Relaxed structures: amorphous Fe65Ni19B16

A learned potential made each cell by melting and quenching, and DFT then relaxed it at 0 K.

A cell of the glass, with its volume free (16 B, 65 Fe and 19 Ni atoms), relaxed in r2SCAN:
100
Lattice="10.2248 0 0 0 10.2248 0 0 0 10.2248" pbc="T T T"
Fe 4.381 5.028 -0.001
Fe 5.414 2.897 0.259
Fe 2.882 1.618 0.38
Fe 9.232 8.372 0.395
B 2.639 8.408 0.516
Fe 5.163 0.526 0.613
Fe 6.813 4.929 0.75
Fe 7.848 2.092 0.797
Ni 7.18 9.715 0.753
Fe 0.942 9.959 0.901
Fe 6.999 7.449 1.077
Ni 9.026 4.097 1.204
Fe 4.682 8.322 1.176
Fe 0.537 2.164 1.336
Fe 1.048 7.587 1.353
Fe 2.747 3.689 1.525
B 5.307 6.291 1.491
Fe 3.131 6.425 1.489
Fe 0.873 5.093 1.682
Fe 9.012 6.48 1.803
Ni 9.081 0.29 1.872
Fe 2.993 9.932 1.884
B 8.242 8.64 2.328
Fe 4.451 1.886 2.361
B 2.395 1.828 2.529
Fe 4.805 4.467 2.478
B 4.999 10.089 2.574
Fe 6.73 1.102 2.676
Fe 7.05 3.588 2.795
Ni 6.779 5.903 3.082
B 0.54 6.656 3.082
Fe 9.077 2.314 3.201
Fe 6.315 8.469 3.249
Fe 10.154 8.718 3.183
B 4.178 8.795 3.287
Fe 0.869 0.66 3.376
Fe 1.076 3.228 3.54
Fe 4.529 6.705 3.515
Ni 2.346 8.053 3.581
Fe 9.558 4.947 3.68
Fe 2.318 5.495 3.697
B 5.468 2.708 3.86
Fe 3.258 0.451 4.044
Ni 3.383 3.207 4.038
Fe 8.177 9.958 4.124
Fe 8.373 7.307 4.212
Fe 5.679 0.164 4.643
Fe 7.287 2.246 4.819
Fe 0.486 7.131 4.979
Fe 5.436 4.358 5.185
Ni 4.223 8.5 5.265
B 9.542 8.821 5.343
Fe 9.693 0.93 5.384
Fe 7.79 4.928 5.361
Fe 6.076 6.675 5.393
Ni 1.828 1.94 5.453
Ni 9.63 3.31 5.608
B 2.329 7.631 5.573
Fe 1.488 9.58 5.613
Fe 4.648 1.953 5.693
Fe 1.319 4.761 5.736
B 9.669 5.603 5.763
Ni 3.58 6.179 5.893
B 3.581 0.102 6.001
Fe 7.094 8.742 6
Fe 3.335 3.731 6.496
Fe 7.567 0.716 6.645
Ni 8.813 7.165 6.77
Ni 7.485 3.167 6.923
B 0.826 1.012 6.962
Fe 5.204 0.1 7.283
Fe 1.07 7.146 7.268
Ni 5.31 7.654 7.352
Fe 3.037 8.682 7.352
Fe 9.861 9.536 7.356
Fe 1.16 3.047 7.477
Ni 6.936 5.486 7.529
Fe 3.047 1.343 7.569
Ni 9.599 4.809 7.651
Fe 5.376 2.942 7.839
Fe 4.653 5.34 7.784
Ni 9.305 2.018 7.885
Fe 2.151 5.241 8.101
Ni 7.691 8.655 8.523
B 9.585 7.744 8.577
Fe 1.107 1.011 8.987
Fe 6.778 1.213 8.958
Fe 3.189 3.312 9.049
B 4.522 1.4 9.066
Fe 7.895 3.656 9.198
Fe 3.263 7.148 9.21
Ni 1.11 8.615 9.199
Fe 5.457 9.056 9.219
Fe 8.273 6.243 9.386
Ni 5.854 6.698 9.435
Fe 3.235 9.844 9.441
Fe 9.088 0.321 9.572
Fe 0.479 6.213 9.655
Fe 0.624 3.73 9.754
B 2.267 5.095 10.198

A cell of the glass, with its volume free (16 B, 65 Fe and 19 Ni atoms), relaxed in r2SCAN:
100
Lattice="10.2205 0 0 0 10.2205 0 0 0 10.2205" pbc="T T T"
Fe 7.095 3.459 0.013
Fe 3.61 0.221 0.225
Fe 9.933 2.068 0.196
Fe 4.571 2.755 0.208
B 6.209 1.566 0.302
Ni 6.387 9.767 0.259
Fe 8.785 9.434 0.385
Fe 5.318 5.505 0.488
Fe 9.13 6.465 0.717
Fe 1.084 0.027 0.863
Fe 3.046 6.618 1.004
Fe 6.872 7.606 1.089
Ni 2.268 2.381 1.248
Fe 0.931 7.761 1.215
B 2.702 8.843 1.318
Fe 1.039 4.633 1.435
Fe 7.902 1.448 1.585
Fe 8.76 3.818 1.671
Fe 4.737 8.597 1.839
Fe 3.662 4.464 1.962
B 9.514 0.034 2.073
Fe 5.257 0.876 2.093
Fe 6.12 3.159 2.146
Fe 7.471 5.715 2.312
Fe 0.225 1.892 2.498
B 3.971 2.475 2.452
Fe 8.95 8.127 2.532
B 5.576 5.011 2.585
Fe 7.17 9.703 2.63
Fe 2.856 0.38 2.667
Fe 0.344 6.522 3.144
Ni 2.682 7.987 3.173
Ni 0.726 9.456 3.313
B 8.224 2.653 3.406
Fe 2.172 3.212 3.481
Fe 9.87 4.259 3.635
Fe 4.692 6.517 3.554
Fe 6.791 7.716 3.744
Fe 8.789 0.675 3.901
Fe 4.957 9.572 3.97
Fe 4.597 3.911 4.089
Fe 2.347 5.484 4.131
Ni 6.416 1.698 4.243
Fe 7.029 4.377 4.228
Fe 3.903 1.621 4.477
B 9.806 2.326 4.452
Fe 1.374 1.336 4.591
Fe 8.613 6.46 4.662
Fe 9.164 8.74 5.014
B 3.252 7.212 5.06
B 6.29 6.307 5.159
Fe 1.157 7.627 5.181
Fe 2.81 9.527 5.214
B 0.271 5.612 5.279
B 0.743 9.804 5.324
B 8.947 4.668 5.45
Fe 7.046 9.816 5.352
Fe 8.244 2.812 5.653
Ni 0.564 3.501 5.745
Ni 5.172 7.978 5.652
Ni 2.962 3.426 5.849
Fe 4.44 5.578 6.015
Ni 9.628 0.865 6.179
Fe 4.813 0.447 6.288
Fe 5.613 3.175 6.263
Fe 7.426 7.638 6.394
Ni 7.181 5.208 6.553
Fe 1.922 5.716 6.59
Fe 1.742 1.372 6.882
Ni 6.974 1.257 6.979
Fe 9.789 7.078 7.004
Fe 3.349 8 7.056
Ni 1.052 9.148 7.156
Fe 9.52 4.785 7.378
B 3.433 4.459 7.535
Fe 8.64 9.48 7.526
Fe 6.065 9.174 7.729
B 1.547 7.324 7.846
Fe 3.865 2.458 7.948
Ni 5.639 6.809 7.866
Ni 9.809 2.432 7.979
Ni 7.626 3.375 7.978
Fe 1.532 3.761 8.024
Ni 3.213 10.146 8.004
Fe 5.315 4.477 8.417
Fe 3.367 6.248 8.621
B 5.969 2.52 8.678
Ni 5.262 0.764 8.832
B 9.196 6.291 8.848
Ni 0.192 0.287 8.852
Fe 7.677 7.864 9
Fe 7.872 1.102 9.154
Ni 7.321 5.591 9.187
Fe 10.157 8.132 9.167
Fe 2.024 1.776 9.295
Fe 1.06 5.954 9.382
Fe 2.295 8.471 9.46
Fe 9.425 4.325 9.661
Fe 4.751 8.116 9.688
Fe 2.888 4.285 9.88

A cell of the glass, with its volume free (16 B, 65 Fe and 19 Ni atoms), relaxed in r2SCAN:
100
Lattice="10.2224 0 0 0 10.2224 0 0 0 10.2224" pbc="T T T"
Fe 6.419 5.958 0.149
B 8.563 6.451 0.26
Fe 9.781 8.267 0.379
Fe 2.124 1.524 0.682
Ni 1.506 6.768 0.748
Fe 4.284 7.665 0.698
Fe 9.296 4.423 0.831
Fe 3.553 5.283 0.84
Fe 2.224 9.049 0.795
Fe 5.793 1.587 0.944
Fe 7.238 8.031 1.097
Fe 8.326 1.779 1.35
B 8.472 9.769 1.38
Ni 4.295 10.072 1.424
Fe 0.217 0.206 1.552
B 2.645 3.461 1.652
Fe 5.297 4.003 1.906
Fe 0.472 2.747 2.019
B 7.309 3.488 2.017
Ni 9.686 6.526 2.048
Fe 7.537 5.591 2.122
B 2.934 6.734 2.293
B 5.416 8.592 2.251
Fe 6.746 10.111 2.33
Fe 1.467 5.104 2.438
Fe 5.256 6.471 2.448
Ni 3.942 2.029 2.481
Fe 1.127 8.107 2.845
Fe 2.286 0.31 2.934
Fe 8.889 8.676 3.121
Ni 3.629 8.382 3.176
Ni 8.779 0.848 3.376
Ni 8.704 3.451 3.393
Fe 6.588 2.089 3.452
Fe 6.802 7.814 3.737
B 0.253 9.838 3.689
Fe 2.218 3.183 3.782
Ni 3.726 5.237 3.781
Fe 4.914 0.103 3.912
Fe 6.406 4.748 4.039
B 0.53 6.203 4.035
Fe 0.558 1.613 4.094
Fe 8.743 6.033 4.283
Fe 4.596 3.071 4.496
B 1.794 5.102 4.52
Fe 2.396 7.085 4.748
Fe 7.155 0.154 4.94
Fe 0.049 4.106 5.012
Fe 3.168 1.279 5.086
Fe 5.152 6.936 5.089
Fe 10.169 7.882 5.102
Fe 1.698 9.571 5.106
B 7.088 6.202 5.391
B 5.795 8.926 5.407
Fe 8.754 2.152 5.593
Ni 9.45 10.07 5.557
Fe 3.765 8.8 5.93
Fe 7.764 8.188 5.99
Fe 6.315 2.302 6.078
Ni 7.741 4.293 6.091
Ni 5.032 4.659 6.133
Fe 1.187 2.106 6.22
Fe 2.591 4.073 6.165
Fe 0.99 5.954 6.402
Ni 5.142 0.315 6.616
Fe 8.934 6.237 6.804
Fe 3.58 6.497 6.788
Fe 4.011 2.355 7.203
Ni 1.717 8.151 7.224
Fe 2.522 0.26 7.301
Ni 6.613 6.177 7.278
Fe 7.51 0.082 7.494
Fe 10.046 3.847 7.521
Fe 5.702 8.359 7.488
Ni 9.929 1.025 7.629
Fe 9.744 8.735 7.69
Fe 8.078 2.509 7.998
Fe 6.004 3.994 8.101
B 1.549 4.751 8.087
Fe 3.536 4.352 8.407
Fe 1.857 2.441 8.525
Ni 5.83 1.64 8.569
Fe 8.212 4.993 8.843
Fe 4.808 6.303 8.751
Fe 7.827 7.73 8.832
Fe 3.639 8.667 8.778
Fe 0.039 6.302 8.933
Fe 2.45 6.434 8.89
Fe 1.028 10.178 9.248
Ni 3.726 0.706 9.283
B 1.234 8.1 9.276
B 5.824 7.86 9.547
B 7.404 1.426 9.732
Ni 8.732 10.214 9.658
Fe 9.867 2.291 9.801
Ni 6.12 9.775 9.781
B 5.095 4.52 9.908
Fe 3.938 2.903 10.216
Fe 6.938 3.43 10.213
Fe 1.421 4.161 10.173

A cell of the glass, with its volume free (16 B, 65 Fe and 19 Ni atoms), relaxed in r2SCAN:
100
Lattice="10.2222 0 0 0 10.2222 0 0 0 10.2222" pbc="T T T"
Fe 9.32 5.575 0.041
Fe 1.763 5.443 0.124
B 0.415 1.798 0.233
Fe 6.612 8.575 0.243
Fe 4.083 1.218 0.309
Fe 8.434 0.318 0.429
Fe 5.355 6.342 0.44
Fe 2.42 9.439 0.517
B 5.457 2.602 0.872
Fe 8.965 8.015 1.144
Fe 0.618 3.771 1.246
Fe 3.767 4.029 1.185
B 8.477 4.065 1.349
B 3.229 6.519 1.263
Fe 1.238 7.495 1.439
Fe 4.314 8.374 1.395
Fe 5.819 0.156 1.649
Fe 2.111 1.652 1.593
Fe 7.494 6.096 1.64
Fe 0.369 10.157 1.752
Fe 7.212 2.125 1.95
B 3.71 0.101 2.009
Ni 9.536 2.039 2.101
Fe 5.987 4.234 2.284
Fe 9.791 5.883 2.606
B 2.443 3.343 2.703
Fe 2.172 5.345 2.684
Ni 4.575 6.144 2.715
Fe 6.343 7.989 2.654
Fe 4.418 2.029 2.753
Fe 8.286 9.897 2.816
B 8.3 7.58 3.227
Fe 2.733 7.944 3.236
Ni 8.26 4.056 3.291
Fe 10.193 8.528 3.328
Fe 2.371 0.175 3.553
Ni 0.455 3.574 3.655
Fe 4.62 9.36 3.719
Fe 6.418 0.545 3.979
Fe 0.321 1.029 4.132
Fe 4.074 4.15 4.153
Ni 7.307 6.016 4.159
Fe 8.437 2.013 4.326
Fe 6.179 2.929 4.3
B 3.171 6.046 4.392
Ni 1.118 6.669 4.406
Fe 2.333 2.484 4.552
Fe 5.178 6.85 4.864
Fe 6.927 8.585 5.025
Fe 4.323 1.218 5.173
B 3.144 9.526 5.245
Fe 9.501 5.191 5.285
Fe 9.171 7.545 5.251
Fe 1.127 9.067 5.308
Ni 8.754 10.048 5.45
Fe 1.842 4.69 5.529
B 5.936 4.896 5.491
Ni 3.126 7.563 5.715
Ni 7.616 3.856 5.909
Ni 6.643 0.941 6.239
Fe 0.064 2.995 6.179
B 0.017 0.784 6.312
Fe 2.094 0.808 6.336
Fe 4.873 9.184 6.306
B 8.507 1.788 6.372
Fe 5.106 3.097 6.452
Fe 4.048 5.334 6.452
Fe 6.967 6.692 6.554
Fe 1.174 6.93 6.821
B 8.261 8.602 6.888
B 0.312 4.957 7.07
Ni 2.843 2.882 7.165
Fe 0.031 9.136 7.338
Fe 9.193 6.814 7.608
Fe 4.706 0.945 7.737
Fe 2.556 8.947 7.68
B 9.034 2.561 7.85
Fe 6.085 4.832 7.817
Fe 4.924 7.219 7.876
Fe 6.569 9.124 7.933
Fe 6.985 2.553 8.014
Fe 8.53 4.624 8.028
Ni 2.174 5.079 7.957
Fe 8.435 0.513 8.081
Ni 0.518 1.477 8.183
B 0.406 5.738 8.648
Ni 2.606 0.758 8.828
Fe 0.362 3.685 8.803
Fe 4.777 2.972 9.019
Ni 8.622 8.547 9.084
Ni 4.081 5.148 9.162
Fe 7.254 6.557 9.196
Ni 0.685 7.604 9.299
Ni 4.563 9.325 9.256
Fe 3.081 7.338 9.526
Fe 2.389 3.013 9.643
Fe 0.369 9.913 9.652
Ni 6.397 1.131 9.765
Fe 8.758 2.681 9.956
Fe 6.722 4.151 10.189
